Relaxed structures from a DFT study of a free-standing (100) film of 6 cation layers cut from monoclinic (P21/c) Hf0.5Zr0.5O2; Hf and Zr in alternate planes, with 1 × (O added as a peroxide) on each face per 27 Å² cell

They can include metastable forms, forms that only their symmetry keeps from distorting, and reference structures, such as a clean host or a free molecule. Many lattices were held, and may come from another functional. Learned potentials proposed many of the starting structures, and made any amorphous part.

A film (6 Hf, 26 O and 6 Zr atoms), relaxed in r2SCAN+rVV10:
38
Lattice="5.2088 0 0 0 5.2685 0 0 0 29.6" pbc="T T F"
O 1.953 1.375 7.014
O 0.592 1.231 7.565
O 1.492 3.917 7.64
Zr 2.286 0.198 8.57
Hf 0.272 2.924 8.76
O 3.904 4.169 9.394
O 3.882 1.547 9.48
O 1.365 1.663 10.031
O 1.217 4.263 10.148
Zr 4.956 0.328 10.884
Hf 2.831 2.938 10.878
O 4.385 2.129 11.915
O 3.405 4.733 11.875
O 0.796 0.274 12.673
O 1.789 2.88 12.65
Hf 0.226 2.061 13.683
Zr 2.379 4.696 13.667
O 3.866 0.731 14.532
O 3.959 3.348 14.526
O 1.355 0.846 15.072
O 1.262 3.464 15.066
Hf 2.831 2.133 15.915
Zr 4.983 4.767 15.931
O 4.394 1.315 16.947
O 3.401 3.921 16.926
O 1.78 2.066 17.683
O 0.799 4.729 17.725
Hf 0.226 1.258 18.72
Zr 2.351 3.867 18.714
O 3.821 5.201 19.45
O 3.969 2.533 19.566
O 1.277 2.649 20.119
O 1.301 0.028 20.203
Hf 2.877 1.273 20.838
Zr 4.891 3.999 21.026
O 4.102 0.284 21.956
O 3.194 2.969 22.03
O 4.553 2.829 22.586

A film (6 Hf, 26 O and 6 Zr atoms), relaxed in r2SCAN+rVV10:
38
Lattice="5.2088 0 0 0 5.2685 0 0 0 29.3" pbc="T T F"
O 1.969 1.387 7.014
O 0.604 1.239 7.554
O 1.495 3.926 7.633
Zr 2.294 0.201 8.565
Hf 0.28 2.927 8.753
O 3.912 4.172 9.387
O 3.892 1.55 9.474
O 1.374 1.664 10.024
O 1.225 4.265 10.143
Zr 4.964 0.331 10.878
Hf 2.84 2.94 10.871
O 4.396 2.133 11.907
O 3.415 4.735 11.869
O 1.798 2.882 12.64
O 0.804 0.275 12.669
Hf 0.237 2.065 13.676
Zr 2.387 4.698 13.662
O 3.871 0.739 14.52
O 3.965 3.346 14.524
O 1.362 0.852 15.07
O 1.271 3.463 15.053
Hf 2.841 2.134 15.92
Zr 4.99 4.77 15.909
O 3.402 3.935 16.917
O 4.384 1.292 16.956
O 1.78 2.08 17.695
O 0.81 4.714 17.677
Hf 0.264 1.219 18.723
Zr 2.369 3.884 18.699
O 3.981 2.533 19.47
O 3.92 5.143 19.552
O 1.438 0.018 20.053
O 1.273 2.633 20.198
Hf 2.936 1.366 20.845
Zr 4.86 3.951 21.014
O 4.964 0.639 21.78
O 3.55 2.861 21.966
O 3.688 0.082 22.286
